Relaxed structures from a DFT study of the intrinsic stacking fault on (111) in a random zinc-blende Al0.25In0.75As alloy

They can include metastable forms and reference structures, such as a clean host or a free molecule. Learned potentials proposed many of the starting structures, and made any amorphous part.

The alloy (18 Al, 72 As and 54 In atoms), relaxed in r2SCAN:
144
Lattice="12.7204 -7.3441 0 0 14.6882 0 -2.1201 1.224 20.7948" pbc="T T T"
In 10.653 -1.206 0.439
In 8.56 2.497 0.381
In 2.058 6.124 0.446
In 6.388 6.079 0.41
Al 10.672 6.105 0.447
Al 0.001 9.847 0.373
In 4.192 9.807 0.446
In 8.519 -4.916 0.489
In 6.352 -1.237 0.513
Al -0.02 2.394 0.475
In 4.212 2.42 0.462
In 2.042 13.456 0.468
As 0.061 9.825 2.869
As -0.032 2.283 2.971
As 8.509 2.472 3.026
As 6.362 6.096 3.038
As 10.735 6.165 2.951
As 8.334 -4.808 3.126
As 10.584 -1.232 3.062
As 2.124 -1.105 3.122
As 4.244 2.278 3.109
As 2.104 6.092 3.073
As 4.321 9.884 3.097
As 6.24 -1.271 3.163
In 10.603 -3.717 3.902
Al 6.317 -3.622 3.947
Al 4.219 -0.055 3.936
In 8.436 0.006 3.943
In 2.083 3.586 3.892
In 6.338 3.637 3.934
In 10.673 3.687 3.907
In 8.527 7.347 3.863
In -0.019 7.398 3.911
In 4.242 7.374 3.915
In 2.132 11.077 3.949
Al 0.022 14.653 3.873
As 6.261 -3.575 6.431
As 4.259 -0.128 6.418
As 0 14.521 6.377
As 10.603 -3.693 6.527
As 2.053 3.645 6.518
As 8.481 7.316 6.489
As -0.109 7.448 6.548
As 4.186 7.354 6.539
As 8.586 0.11 6.574
As 10.753 3.598 6.569
As 6.339 3.674 6.553
As 2.128 11.133 6.603
Al 4.235 -2.438 7.313
In 2.119 1.141 7.326
In 10.65 8.502 7.35
In 6.346 8.619 7.327
Al 0.027 12.217 7.331
In 8.472 -2.405 7.37
In 6.334 1.2 7.407
Al 10.614 1.253 7.399
In 8.547 4.84 7.372
In 4.177 4.886 7.446
In -0.037 4.963 7.444
In 2.071 8.626 7.438
As 4.299 -2.452 9.796
As 0.024 12.203 9.808
As 10.566 1.115 9.88
As 10.674 -6.132 9.976
As 8.617 -2.362 10.011
As 2.236 1.294 9.969
As 6.228 1.319 10.043
As 8.466 4.864 9.992
As 6.381 8.577 9.951
As 4.055 4.856 10.095
As -0.021 5.045 10.096
As 2.107 8.443 10.066
In 2.155 -1.226 10.736
In 8.528 -4.873 10.826
In 6.393 -1.194 10.833
Al 10.621 -1.167 10.846
Al 4.211 2.496 10.846
In 6.289 6.092 10.815
In 10.638 6.073 10.83
In -0.054 9.749 10.843
In 4.23 9.799 10.825
In 8.482 2.401 10.898
In 0.067 2.506 10.85
Al 2.056 6.122 10.897
As 4.256 2.499 13.318
As 10.589 -1.072 13.351
As 6.333 6.12 13.432
As 1.955 6.224 13.369
As 8.51 9.764 13.447
As 2.141 13.442 13.367
As 6.52 -1.149 13.468
As 0.012 2.428 13.476
As 10.619 5.927 13.458
As -0.156 9.744 13.508
As 4.22 9.837 13.463
As 8.592 2.389 13.56
In 10.613 -3.579 14.245
In 4.282 0.025 14.222
Al -0.078 7.372 14.238
In 6.393 -3.645 14.328
Al 8.551 0.022 14.283
In 2.135 3.742 14.294
In 6.405 3.663 14.346
In 4.177 7.341 14.307
In 8.517 7.276 14.307
In 2.023 11.002 14.321
In -0.008 14.62 14.326
Al 10.587 3.63 14.362
As -0.036 7.332 16.723
As 4.267 0.02 16.843
As 8.501 -0.004 16.761
As 10.631 -3.706 16.868
As 2.265 3.74 16.935
As 10.574 3.824 16.853
As 4.219 7.224 16.948
As 8.494 7.207 16.936
As 6.351 10.971 16.95
As 6.405 3.821 17.006
As 1.955 11.077 16.955
As 0.015 14.562 16.963
In 6.394 1.271 17.729
In 10.601 1.304 17.684
In 2.073 8.554 17.727
In 8.512 -2.453 17.791
In 2.136 1.227 17.751
In 0.028 4.898 17.775
Al 4.286 4.894 17.778
Al 8.521 4.911 17.795
In 6.375 8.483 17.817
In 10.599 8.519 17.798
Al -0.078 12.233 17.783
In 4.19 12.246 17.75
As 10.596 1.393 20.34
As 4.232 4.853 20.252
As 8.625 4.992 20.312
As -0.116 12.205 20.284
As 10.492 -6.054 20.442
As 8.607 -2.496 20.439
As 2.088 1.179 20.374
As 6.371 1.213 20.367
As -0.136 4.826 20.43
As 2.108 8.545 20.363
As 4.253 12.218 20.374
As 6.506 8.478 20.461

The alloy (18 Al, 72 As and 54 In atoms), relaxed in r2SCAN:
144
Lattice="12.7204 -7.3441 0 0 14.6882 0 0 -2.448 20.7936" pbc="T T T"
In 8.526 2.446 0.366
In 0.043 2.468 0.434
In 4.207 2.471 0.421
Al 2.115 6.18 0.446
Al 0.065 9.81 0.405
Al 2.09 13.384 0.448
In 8.467 -4.907 0.515
In 6.319 -1.264 0.489
In 10.684 -1.17 0.452
In 6.339 6.113 0.46
In 10.639 6.068 0.451
In 4.135 9.814 0.463
As 2.088 -1.401 2.949
As 2.174 6.151 2.924
As 0.13 9.86 2.92
As 8.494 2.444 3.003
As 12.703 -4.91 3.06
As 6.363 -1.397 3.13
As 10.633 -1.207 3.082
As 4.242 2.425 3.055
As 6.447 6.2 3.108
As 10.454 6.196 3.095
As 4.231 9.925 3.118
As 8.355 -4.949 3.166
Al 6.334 -3.73 3.943
In 0 -0.058 3.88
In 4.196 -0.084 3.878
In 8.454 -0.014 3.922
In 2.107 3.707 3.915
In 6.376 3.694 3.926
In 10.649 3.68 3.867
In 0.07 7.386 3.919
In 4.26 7.414 3.946
Al 8.444 7.385 3.94
Al 2.132 10.985 3.876
In 10.556 -3.684 3.961
As 6.377 -3.803 6.422
As 8.386 7.436 6.426
As 2.114 10.849 6.376
As 0 -0.027 6.511
As 4.168 -0.025 6.508
As 8.456 0.01 6.544
As 10.601 3.643 6.49
As 6.311 3.676 6.546
As 2.011 3.767 6.549
As 10.706 -3.571 6.588
As 0.153 7.277 6.579
As 4.252 7.464 6.602
In 4.235 -2.529 7.322
In 8.469 4.946 7.332
Al 2.15 8.548 7.334
Al 6.361 8.576 7.313
In 10.594 -6.087 7.378
In 8.453 -2.466 7.398
In 10.662 1.169 7.378
In 2.076 1.283 7.442
Al 0.014 4.924 7.396
In 4.19 4.952 7.428
In 0.048 12.175 7.353
In 6.293 1.208 7.45
As 2.145 8.54 9.809
As 6.426 8.567 9.794
As 12.684 -2.556 9.878
As 10.733 -6.036 10.02
As 4.35 -2.374 9.967
As 8.346 -2.343 10.035
As 10.581 1.199 9.996
As 8.503 4.911 9.957
As 0.073 12.229 9.98
As 6.175 1.185 10.099
As 2.093 1.372 10.091
As 4.224 4.768 10.056
In 4.282 9.791 10.732
In 8.512 -4.853 10.834
Al 6.327 -1.177 10.846
In 8.406 2.427 10.824
Al 0.018 2.504 10.848
In 2.067 6.083 10.827
In 6.342 6.128 10.816
In 10.652 6.141 10.842
In 0.035 9.745 10.835
In 10.602 -1.267 10.893
In 2.183 -1.163 10.857
Al 4.172 2.446 10.89
As 6.375 -1.183 13.318
As 12.711 -4.754 13.354
As 4.069 2.534 13.362
As 8.456 2.451 13.443
As 4.275 9.756 13.363
As 8.642 -4.806 13.472
As 2.131 -1.245 13.482
As 1.969 6.073 13.488
As 10.64 6.085 13.465
As 6.334 6.159 13.452
As 0.021 9.593 13.466
As 10.716 -1.279 13.553
In 6.396 -3.648 14.246
Al 2.044 3.706 14.212
Al 10.681 -3.641 14.283
In 8.522 -0.013 14.338
In 0.017 0.089 14.283
In 4.26 0.055 14.309
In 10.642 3.597 14.336
In 6.281 3.664 14.293
In 4.142 7.32 14.328
In 8.509 7.377 14.292
In 2.127 10.94 14.303
Al 12.716 -0.052 14.362
As 2.091 3.688 16.687
As 10.638 -3.653 16.762
As 6.37 -3.65 16.872
As 0.039 -0.03 16.916
As 12.707 0.134 16.856
As 6.31 3.55 16.931
As 8.458 7.308 16.904
As 2.153 10.877 16.931
As 4.39 0.049 16.954
As 8.516 0.144 16.994
As 10.618 3.525 16.971
As 4.068 7.395 16.967
In 8.514 -2.406 17.724
In 2.173 1.277 17.743
In 0.029 4.967 17.728
In 6.305 8.562 17.749
In 10.603 -6.108 17.754
In 4.234 -2.459 17.816
Al 6.407 1.229 17.777
Al 10.645 1.2 17.783
In 8.465 4.821 17.75
In 4.181 4.878 17.764
Al 2.042 8.569 17.788
In 0.035 12.165 17.801
As 10.756 1.131 20.284
As 6.368 1.213 20.252
As 1.998 8.63 20.295
As 10.599 -6.104 20.388
As 8.477 -2.495 20.358
As 2.116 1.415 20.386
As 4.128 4.858 20.416
As 8.498 4.875 20.373
As 0.143 4.998 20.404
As 6.318 8.522 20.373
As 0.124 12.189 20.445
As 4.099 -2.52 20.46

The alloy (18 Al, 72 As and 54 In atoms), relaxed in r2SCAN:
144
Lattice="12.7204 -7.3441 0 0 14.6882 0 2.1201 1.224 20.7955" pbc="T T T"
Al 4.231 2.401 0.448
In 8.448 2.41 0.415
In 2.148 6.134 0.439
In 6.302 6.095 0.418
In 10.641 6.071 0.404
In 0.068 9.832 0.382
Al 4.213 9.846 0.41
In 12.766 -4.906 0.481
In 6.293 -1.2 0.499
In 10.602 -1.23 0.509
In 8.466 9.808 0.49
Al 2.185 13.454 0.451
As 4.287 9.823 2.898
As 4.216 2.293 2.95
As 12.746 2.464 3.026
As 10.612 6.09 3.033
As 2.257 13.511 2.954
As 12.578 -4.808 3.12
As 6.368 -1.09 3.145
As 8.48 2.28 3.073
As 2.09 6.108 3.061
As 6.344 6.082 3.052
As 8.575 9.879 3.132
As 10.48 -1.271 3.159
Al 4.261 -0.022 3.872
Al 8.466 -0.043 3.936
In 2.127 3.623 3.897
In 6.328 3.585 3.888
In 10.571 3.63 3.923
In 12.77 7.349 3.862
In 4.218 7.383 3.904
In 8.485 7.356 3.911
In 2.181 11.034 3.92
In 6.372 11.081 3.946
Al 10.569 -3.618 3.958
In 12.672 0.003 3.952
As 10.509 -3.571 6.438
As 4.235 -0.162 6.376
As 8.505 -0.122 6.418
As 2.126 3.649 6.523
As 6.299 3.646 6.514
As 10.578 3.672 6.544
As 12.72 7.319 6.488
As 4.132 7.444 6.542
As 8.427 7.35 6.536
As 12.829 0.108 6.581
As 2.269 10.944 6.579
As 6.368 11.137 6.601
Al 8.477 -2.435 7.307
In 6.358 1.141 7.32
In 10.585 8.619 7.327
Al 4.265 12.22 7.331
In 12.719 -2.407 7.38
In 2.167 1.159 7.357
In 10.579 1.202 7.409
In 12.78 4.844 7.373
In 8.421 4.884 7.448
In 4.206 4.961 7.439
Al 2.136 8.595 7.401
In 6.31 8.626 7.429
As 8.536 -2.455 9.79
As 4.258 12.206 9.809
As 2.081 8.457 9.883
As 12.853 -2.362 10.022
As 2.185 1.21 9.984
As 6.468 1.296 9.962
As 10.47 1.323 10.042
As 12.697 4.871 9.994
As 10.62 8.58 9.953
As 8.295 4.855 10.098
As 4.216 5.043 10.09
As 6.34 8.441 10.057
In 6.395 -1.225 10.725
In 12.766 -4.871 10.843
In 10.623 -1.19 10.828
In 4.3 2.506 10.849
Al 8.447 2.49 10.837
In 10.524 6.099 10.827
In 4.183 9.75 10.839
In 8.463 9.794 10.819
In 2.151 13.415 10.839
In 12.723 2.41 10.901
Al 6.294 6.12 10.889
Al 2.142 6.175 10.85
As 8.497 2.483 13.306
As 6.393 -1.25 13.353
As 10.58 6.129 13.445
As 6.196 6.217 13.36
As 2.117 6.268 13.356
As 12.753 -4.915 13.468
As 10.754 -1.137 13.461
As 4.251 2.429 13.473
As 4.09 9.744 13.505
As 8.46 9.823 13.457
As 2.142 13.272 13.472
As 12.84 2.406 13.563
In 8.515 0.021 14.249
Al 4.171 7.372 14.236
In 10.619 -3.633 14.312
In 4.249 -0.071 14.307
Al 12.792 0.033 14.255
In 6.383 3.732 14.274
In 10.631 3.662 14.331
In 2.141 3.765 14.278
In 8.408 7.327 14.317
In 12.765 7.285 14.334
In 6.27 11.001 14.308
Al 2.124 10.976 14.385
As 12.733 0.008 16.72
As 4.22 7.335 16.719
As 10.562 -3.703 16.929
As 4.282 -0.129 16.938
As 8.485 0.014 16.878
As 2.163 3.642 16.911
As 6.516 3.72 16.909
As 6.204 11.082 16.938
As 2.118 11.165 16.887
As 10.608 3.815 16.986
As 8.432 7.204 16.963
As 12.738 7.213 16.966
In 12.727 -2.433 17.735
In 10.632 1.267 17.708
Al 12.731 4.88 17.747
In 2.118 8.62 17.671
In 6.311 8.577 17.747
In 8.415 -2.446 17.805
In 2.162 1.156 17.808
In 6.363 1.239 17.804
In 4.315 4.903 17.766
Al 8.498 4.875 17.817
In 10.584 8.495 17.771
Al 4.207 12.255 17.806
As 12.717 4.847 20.227
As 10.581 1.162 20.339
As 8.348 4.809 20.316
As 2.123 8.562 20.32
As 4.362 12.34 20.32
As 12.742 -2.458 20.362
As 6.253 1.289 20.446
As 4.373 4.852 20.419
As 10.601 8.552 20.399
As 6.342 8.733 20.387
As 8.371 12.211 20.448
As 2.27 1.146 20.454

The alloy (18 Al, 72 As and 54 In atoms), relaxed in r2SCAN:
144
Lattice="12.7204 -7.3441 0 0 14.6882 0 0 -2.448 20.7946" pbc="T T T"
Al 2.105 1.187 0.435
In 6.344 1.247 0.382
In 10.686 1.267 0.403
In 0.045 4.9 0.406
In 4.214 4.889 0.428
In 8.534 4.91 0.415
Al 2.092 8.615 0.413
Al 0.068 12.197 0.411
In 10.638 -6.159 0.475
In 8.453 -2.458 0.483
In 6.311 8.576 0.473
In 4.13 12.194 0.478
As 2.107 1.228 2.908
As 2.135 8.68 2.917
As 0.165 12.14 2.915
As 12.673 -2.432 3.028
As 6.334 1.246 3.014
As 10.598 1.22 3.042
As 10.502 -6.195 3.117
As 4.238 -2.622 3.141
As 8.324 -2.524 3.12
As 4.231 4.949 3.064
As 8.502 5.049 3.07
As 6.469 8.623 3.117
In 0.013 -0.065 3.847
Al 6.334 -3.735 3.936
In 4.206 -0.055 3.868
In 8.442 -0.015 3.915
In 2.089 3.673 3.912
In 6.38 3.711 3.923
In 10.652 3.717 3.866
In 0.057 7.376 3.938
In 4.253 7.436 3.935
Al 8.458 7.383 3.927
Al 2.144 10.956 3.872
In 10.547 -3.684 3.955
As 6.381 -3.797 6.424
As 8.38 7.443 6.424
As 2.118 10.833 6.383
As 0.005 -0.033 6.49
As 4.183 -0.018 6.507
As 8.462 0.014 6.544
As 6.314 3.685 6.55
As 10.601 3.667 6.497
As 10.707 -3.571 6.587
As 2.006 3.737 6.553
As 0.153 7.267 6.6
As 4.246 7.473 6.599
In 4.235 -2.526 7.317
In 8.466 4.958 7.343
Al 6.356 8.581 7.312
In 10.598 -6.092 7.367
In 8.457 -2.463 7.399
In 10.666 1.183 7.371
Al 0.017 4.91 7.401
In 4.182 4.951 7.412
Al 2.147 8.541 7.35
In 0.058 12.177 7.355
In 6.303 1.216 7.455
In 2.08 1.262 7.453
As 2.147 8.532 9.824
As 6.421 8.566 9.794
As 12.686 -2.564 9.884
As 10.736 -6.039 10.011
As 4.353 -2.374 9.965
As 8.35 -2.347 10.034
As 10.582 1.201 9.993
As 4.219 4.767 10.044
As 8.499 4.91 9.964
As 0.077 12.229 9.982
As 6.179 1.184 10.101
As 2.094 1.359 10.099
In 4.282 9.795 10.739
In 8.512 -4.858 10.826
Al 6.332 -1.179 10.843
In 8.409 2.426 10.831
In 2.066 6.073 10.842
In 6.336 6.126 10.813
In 10.652 6.142 10.835
In 0.036 9.746 10.838
In 10.604 -1.266 10.89
In 2.187 -1.173 10.871
Al 4.173 2.447 10.882
Al 0.02 2.497 10.851
As 6.386 -1.177 13.314
As 12.713 -4.755 13.358
As 4.072 2.541 13.353
As 6.331 6.165 13.448
As 4.272 9.771 13.371
As 8.639 -4.801 13.462
As 2.135 -1.248 13.496
As 8.456 2.46 13.45
As 1.966 6.069 13.505
As 10.633 6.095 13.455
As 0.021 9.601 13.469
As 10.716 -1.274 13.552
Al 2.049 3.695 14.227
In 6.4 -3.639 14.25
Al 10.678 -3.641 14.273
In 8.528 -0.004 14.346
In 0.013 0.084 14.277
In 4.27 0.062 14.292
In 10.644 3.611 14.331
In 6.278 3.671 14.296
In 4.141 7.329 14.318
In 8.503 7.386 14.289
In 2.123 10.94 14.333
Al 12.711 -0.044 14.364
As 10.633 -3.662 16.748
As 2.103 3.648 16.708
As 6.375 -3.64 16.878
As 0.026 -0.047 16.908
As 4.412 0.049 16.932
As 12.695 0.137 16.859
As 6.304 3.556 16.937
As 8.447 7.318 16.902
As 8.527 0.149 17.008
As 10.617 3.546 16.964
As 4.069 7.397 16.952
As 2.144 10.868 16.968
In 10.601 -6.113 17.747
In 8.527 -2.401 17.725
In 2.179 1.213 17.738
In 8.459 4.83 17.738
In 0.031 4.958 17.679
In 6.294 8.572 17.745
In 4.233 -2.446 17.801
Al 6.417 1.235 17.776
Al 10.641 1.233 17.786
In 4.178 4.891 17.763
Al 2.042 8.543 17.791
In 0.025 12.167 17.835
As 6.381 1.266 20.243
As 10.748 1.311 20.282
As 0.14 4.939 20.33
As 1.999 8.484 20.29
As 10.605 -6.123 20.374
As 4.123 -2.426 20.436
As 8.524 -2.439 20.354
As 2.126 1.065 20.375
As 8.465 4.928 20.35
As 4.092 4.955 20.407
As 6.303 8.592 20.363
As 0.116 12.14 20.485

The alloy (18 Al, 72 As and 54 In atoms), relaxed in r2SCAN:
144
Lattice="12.7204 -7.3441 0 0 14.6882 0 2.1201 1.224 20.7954" pbc="T T T"
In 10.65 1.257 0.425
In 4.214 4.877 0.404
In 8.526 4.874 0.355
Al 12.757 4.863 0.391
Al 2.071 8.602 0.379
In 6.285 8.579 0.441
In 4.128 12.239 0.428
In 12.745 -2.46 0.468
In 8.494 -2.435 0.49
Al 2.143 1.17 0.472
In 6.346 1.208 0.475
In 10.659 8.572 0.475
As 12.71 4.869 2.884
As 2.069 8.583 2.862
As 2.289 1.14 2.962
As 4.244 4.886 3.034
As 8.459 4.892 2.99
As 12.626 -2.516 3.112
As 8.595 -2.391 3.132
As 6.381 1.055 3.14
As 10.459 1.154 3.072
As 6.336 8.626 3.075
As 10.62 8.733 3.117
As 4.239 12.337 3.071
In 12.771 7.348 3.828
Al 8.475 -0.054 3.929
Al 4.275 -0.04 3.902
In 12.689 0.007 3.906
In 2.117 3.614 3.892
In 6.36 3.601 3.917
In 10.584 3.657 3.882
In 4.178 7.372 3.898
In 8.488 7.366 3.899
In 2.121 11.009 3.914
Al 10.586 -3.617 3.951
In 6.391 11.099 3.976
As 10.507 -3.569 6.442
As 4.251 -0.168 6.406
As 8.513 -0.122 6.42
As 12.839 0.108 6.549
As 2.115 3.637 6.525
As 6.315 3.654 6.544
As 10.59 3.689 6.517
As 12.722 7.316 6.467
As 4.111 7.427 6.542
As 8.429 7.351 6.532
As 2.255 10.929 6.58
As 6.379 11.144 6.63
Al 8.485 -2.428 7.327
In 6.373 1.145 7.339
In 10.59 8.618 7.321
Al 4.261 12.21 7.334
In 12.717 -2.401 7.374
In 2.166 1.149 7.357
In 10.591 1.215 7.381
In 12.783 4.849 7.379
In 4.199 4.948 7.445
Al 2.128 8.587 7.408
In 6.301 8.616 7.41
In 8.441 4.892 7.458
As 8.542 -2.446 9.806
As 4.256 12.2 9.814
As 2.084 8.454 9.888
As 10.62 8.582 9.948
As 12.855 -2.357 10.016
As 2.189 1.209 9.983
As 6.477 1.294 9.98
As 10.475 1.331 10.02
As 12.701 4.877 9.997
As 6.34 8.437 10.042
As 8.307 4.86 10.104
As 4.217 5.037 10.096
In 6.392 -1.23 10.739
In 12.766 -4.87 10.831
In 10.632 -1.177 10.829
Al 8.458 2.495 10.841
In 10.531 6.106 10.837
In 4.188 9.744 10.842
In 8.459 9.795 10.811
In 2.155 13.417 10.845
In 12.723 2.409 10.889
In 4.303 2.501 10.858
Al 6.296 6.12 10.884
Al 2.142 6.172 10.853
As 8.503 2.493 13.31
As 6.384 -1.253 13.37
As 6.193 6.218 13.356
As 2.11 6.258 13.357
As 8.448 9.827 13.449
As 12.748 -4.923 13.453
As 10.756 -1.133 13.462
As 4.252 2.419 13.484
As 12.835 2.398 13.548
As 10.578 6.133 13.455
As 4.089 9.735 13.508
As 2.137 13.269 13.476
In 8.515 0.027 14.238
Al 4.164 7.362 14.233
In 10.617 -3.636 14.292
In 4.239 -0.078 14.335
Al 12.795 0.034 14.265
In 6.382 3.737 14.279
In 10.645 3.666 14.337
In 2.134 3.752 14.268
In 8.403 7.338 14.314
In 12.764 7.286 14.343
In 6.263 10.998 14.328
Al 2.113 10.965 14.365
As 12.746 0.023 16.737
As 4.214 7.317 16.716
As 10.568 -3.697 16.906
As 8.495 0.033 16.864
As 2.149 3.627 16.898
As 6.52 3.741 16.916
As 2.104 11.146 16.859
As 4.269 -0.141 16.971
As 10.645 3.827 16.994
As 8.438 7.226 16.958
As 12.746 7.224 16.978
As 6.2 11.077 16.965
In 12.726 -2.429 17.717
In 10.637 1.282 17.71
In 2.14 8.623 17.695
In 6.297 8.56 17.746
In 8.426 -2.432 17.765
In 2.156 1.162 17.847
In 6.362 1.249 17.77
In 4.286 4.884 17.763
Al 8.532 4.892 17.779
Al 12.766 4.896 17.77
In 10.591 8.509 17.769
Al 4.164 12.219 17.797
As 8.485 4.885 20.249
As 12.731 -2.436 20.336
As 10.625 1.239 20.338
As 12.866 4.959 20.257
As 4.11 12.163 20.299
As 8.443 -2.402 20.389
As 6.261 1.274 20.395
As 4.226 4.726 20.409
As 2.227 8.593 20.351
As 6.196 8.616 20.382
As 10.596 8.602 20.39
As 2.25 1.14 20.501

The alloy (18 Al, 72 As and 54 In atoms), relaxed in r2SCAN:
144
Lattice="12.7204 -7.3441 0 0 14.6882 0 -2.1201 1.224 20.7939" pbc="T T T"
In 6.323 1.23 0.435
In 10.676 1.279 0.369
In 0.046 4.898 0.419
In 4.215 4.875 0.401
In 8.538 4.868 0.388
Al 2.079 8.615 0.4
Al 0.043 12.231 0.402
In 4.144 12.232 0.449
In 10.69 -6.164 0.471
In 8.458 -2.452 0.488
Al 2.113 1.15 0.504
In 6.295 8.599 0.471
As 2.096 8.639 2.893
As 0.018 12.331 2.908
As 2.138 1.053 3.019
As 10.559 1.236 2.998
As -0.002 4.902 3.046
As 4.227 4.904 3.027
As 8.482 4.865 3.031
As 10.769 -6.205 3.109
As 8.378 -2.525 3.128
As 4.338 -2.398 3.097
As 6.214 1.152 3.083
As 6.369 8.73 3.114
In 10.6 -3.706 3.934
Al 6.326 -3.621 3.941
Al 4.214 -0.057 3.89
In 8.43 -0.008 3.937
In 2.113 3.586 3.884
In 6.333 3.643 3.928
In 10.661 3.688 3.939
In -0.006 7.387 3.9
In 4.214 7.397 3.874
In 8.507 7.357 3.889
In 2.133 11.082 3.912
Al 0.07 14.616 3.868
As 6.259 -3.566 6.433
As 4.263 -0.123 6.39
As 0.028 14.498 6.381
As 2.068 3.635 6.518
As 8.465 7.327 6.517
As -0.105 7.43 6.544
As 4.17 7.358 6.511
As 10.593 -3.693 6.559
As 8.591 0.109 6.574
As 10.755 3.599 6.6
As 6.341 3.683 6.553
As 2.132 11.131 6.58
Al 4.231 -2.43 7.298
In 2.133 1.134 7.335
In 10.664 8.488 7.34
In 6.322 8.626 7.331
Al 0.039 12.206 7.344
In 8.463 -2.4 7.392
In 6.334 1.203 7.391
Al 10.621 1.244 7.399
In 8.544 4.847 7.386
In -0.028 4.949 7.447
In 4.179 4.895 7.444
In 2.065 8.626 7.428
As 4.296 -2.447 9.785
As 0.028 12.2 9.82
As 10.566 1.108 9.881
As 10.678 -6.139 9.971
As 8.608 -2.359 10.029
As 2.235 1.295 9.976
As 6.227 1.323 10.029
As 8.46 4.87 10.004
As 6.369 8.582 9.955
As 4.058 4.862 10.093
As -0.021 5.04 10.098
As 2.102 8.443 10.055
In 2.16 -1.227 10.74
In 8.53 -4.879 10.819
In 6.381 -1.184 10.835
Al 4.214 2.498 10.838
In 6.286 6.101 10.831
In 10.638 6.071 10.838
In -0.055 9.744 10.845
In 4.218 9.806 10.82
Al 10.622 -1.172 10.853
In 8.482 2.4 10.891
In 0.063 2.503 10.859
Al 2.057 6.122 10.889
As 4.267 2.496 13.308
As 10.594 -1.082 13.36
As 1.96 6.218 13.36
As 8.515 9.764 13.443
As 2.156 13.435 13.369
As 6.516 -1.135 13.47
As 0.015 2.421 13.486
As 10.62 5.926 13.468
As 6.337 6.13 13.45
As -0.151 9.733 13.509
As 4.212 9.835 13.456
As 8.599 2.392 13.552
In 4.279 0.035 14.246
Al -0.069 7.36 14.237
In 6.388 -3.639 14.297
In 10.615 -3.588 14.266
Al 8.555 0.028 14.276
In 2.147 3.735 14.281
In 6.41 3.664 14.34
In 4.167 7.343 14.313
In 8.523 7.286 14.331
In 2.02 10.998 14.328
In 0.006 14.606 14.32
Al 10.596 3.624 14.362
As -0.02 7.311 16.721
As 8.501 0.016 16.752
As 10.618 -3.708 16.897
As 4.246 0.041 16.871
As 2.283 3.735 16.919
As 10.58 3.811 16.855
As 6.327 10.987 16.911
As 6.406 3.825 16.999
As 4.192 7.232 16.957
As 8.493 7.232 16.964
As 1.943 11.073 16.963
As 0.029 14.54 16.954
In 6.393 1.279 17.729
In 10.626 1.284 17.674
In 4.174 12.253 17.733
In 8.476 -2.434 17.752
In 2.105 1.244 17.781
In 0.05 4.871 17.762
Al 4.295 4.9 17.772
Al 8.525 4.911 17.761
In 6.342 8.509 17.787
In 10.637 8.505 17.804
In 2.055 8.562 17.763
Al -0.083 12.223 17.806
As 4.256 4.907 20.237
As 8.637 4.987 20.245
As 4.189 -2.41 20.348
As -1.989 8.606 20.322
As -0.127 12.173 20.316
As 8.486 -2.453 20.379
As 6.386 1.24 20.362
As 1.998 1.267 20.41
As -0.002 4.704 20.409
As 1.967 8.625 20.405
As 6.354 8.597 20.412
As -1.977 15.819 20.446
